SnPbSi2Se6 (P312)

This crystal was built from SnSiTe3 (P-31m; itself a constructed crystal) by replacing 50% of the Sn by Pb in an ordered pattern, then replacing Te by Se.

How was it computed?
We optimised the atoms and lattice with plane-wave r2SCAN+rVV10 in our DFT code, keeping the symmetry. We then ran the hybrid HSE06 (VASP) on the result. For comparison we relaxed it with rVV10 (our DFT code).

Computing times, on virtual CPUs of a shared Intel Xeon server
Method | k-points | One run
r2SCAN+rVV10 (our DFT code) | 5×5×4 | 1.8 min on 1 CPU
r2SCAN+rVV10 (VASP) | 5×5×4 | not given
rVV10 (our DFT code) | 5×5×4 | 82 s on 1 CPU
r2SCAN (VASP) | 5×5×4 | not given
HLE17 (VASP) | 5×5×4 | not given
HISS (our DFT code) | 3×3×2 | 2.5 min on 1 CPU
HSE06 (VASP) | 3×3×2 | not given
One run is the wall time to compute the 10-atom cell from scratch, at fixed geometry with those k-points, plus any analysis of its bands, orbitals and charges, which differs between methods.

Spin-orbit coupling is left out of the properties listed below, though the crystal holds Pb.

Where are the atoms?
The crystal is trigonal (P312). Its primitive cell in JSON:
{"lattice_angstrom": [[6.6895, 0.0, 0.0], [-3.3448, 5.7933, 0.0], [0.0, 0.0, 6.9827]], "species": ["Si", "Si", "Pb", "Sn", "Se", "Se", "Se", "Se", "Se", "Se"], "fractional": [[0.0, 0.0, 0.1648], [0.0, 0.0, 0.8352], [0.3333, 0.6667, 0.0], [0.6667, 0.3333, 0.0], [0.3426, 0.0373, 0.2629], [0.6947, 0.0373, 0.7371], [0.9627, 0.3053, 0.2629], [0.9627, 0.6574, 0.7371], [0.6947, 0.6574, 0.2629], [0.3426, 0.3053, 0.7371]]}

Sn has 6 Se at 2.77 Å; Pb has 6 Se at 3.06 Å.

What does the calculation predict?
Property | r2SCAN+rVV10 | HSE06 | rVV10
Band gap (eV) | 0.27 | 0.63 | 0.00
Formation energy (eV/atom) | −0.490 | n/a | −0.380
Volume per atom (Å³) | 27.06 | n/a | 27.74
Bulk modulus (GPa) | n/a | n/a | 25
Shear modulus (GPa) | n/a | n/a | 9

What is known of its stability?
At 0 K, r2SCAN+rVV10 finds no imaginary vibration at the zone centre.